Relaxed point defects in CdZn2Se3 (Cc)

Each is one defect in a periodic cell, named by the atoms that it adds and removes. Nearby atoms may have rearranged, and its site needn't be the most stable one. Unless it was free, the lattice is the bulk crystal's, which may come from another functional.

One interstitial Ag atom (AgCd2Se6Zn4), relaxed in r2SCAN+rVV10 with the lattice free:
13
Lattice="2.3513 0.089 -6.9327 -7.1949 -0.0583 -0.0124 -3.5466 6.2095 -0.0709" pbc="T T T"
Zn -4.866 5.128 -6.757
Cd -4.884 1.123 -6.723
Se -1.175 3.016 -4.52
Se -4.935 5.167 -4.29
Se -4.797 1.174 -4.091
Cd -2.391 5.197 -3.463
Zn -2.435 1.031 -3.402
Zn -6.063 3.165 -3.359
Ag -1.11 2.859 -1.826
Se -2.58 0.804 -0.802
Se -5.836 3.185 -0.766
Se -9.535 5.055 -0.745
Zn -3.485 2.991 -0.055

One Se vacancy (Cd10Se29Zn20), relaxed in r2SCAN+rVV10:
59
Lattice="-9.4042 0 6.6633 -8.3075 -6.1588 -6.6794 16.615 0 13.3588" pbc="T T T"
Zn -6.27 -5.269 -3.504
Se -6.137 -5.162 -0.997
Se -13.125 -5.163 -0.861
Se -2.304 -2.938 -0.861
Cd -3.634 -5.074 -0.095
Cd -10.63 -5.16 -0.028
Zn -7.042 -3.118 0.02
Zn 0.015 -3.134 0.035
Se -6.95 -3.188 2.483
Se 0.069 -3.116 2.496
Se -3.414 -0.959 2.515
Se -10.555 -4.996 2.595
Se -3.502 -5.004 2.554
Cd -0.695 -0.529 3.096
Zn -1.184 -5.033 3.328
Zn -4.605 -2.961 3.33
Zn -8.221 -5.114 3.354
Zn -11.867 -3.072 3.351
Zn 2.364 -3.067 3.363
Se -1.055 -1.118 5.749
Se -8.323 -5.163 5.812
Se -1.27 -5.152 5.788
Se -4.603 -2.941 5.798
Se 2.492 -2.94 5.834
Se 6.035 -5.142 5.929
Se -8.239 -1.098 5.996
Se 5.97 -1.132 5.956
Zn -2.286 -3.077 6.618
Cd -5.839 -5.085 6.718
Cd 1.214 -5.079 6.688
Zn 4.812 -3.167 6.653
Zn -5.906 -1.053 6.663
Zn 1.181 -1.031 6.701
Cd 8.415 -5.168 7.443
Se -2.215 -3.202 9.111
Se -5.99 -1.036 9.124
Se 8.247 -0.93 9.141
Se 4.841 -3.222 9.151
Se 1.071 -1.041 9.167
Se 1.301 -5.023 9.317
Se -5.746 -5.025 9.352
Cd -3.488 -1.056 9.993
Cd 3.558 -1.039 10.005
Zn 3.633 -5.209 10.051
Zn -3.407 -5.119 10.115
Zn 0.033 -3.09 10.129
Cd 10.74 -1.092 10.064
Zn 6.91 -2.611 10.172
Se 7.236 -2.942 12.521
Se 0.054 -3.088 12.623
Se 3.636 -1.173 12.634
Se 10.801 -1.13 12.686
Zn -1.1 -1.047 13.325
Zn 2.391 -3.144 13.378
Zn 5.95 -1.003 13.394
Zn 13.137 -0.962 13.419
Se 2.402 -3.329 15.836
Se 5.844 -1.033 15.838
Cd 8.336 -1.065 16.731
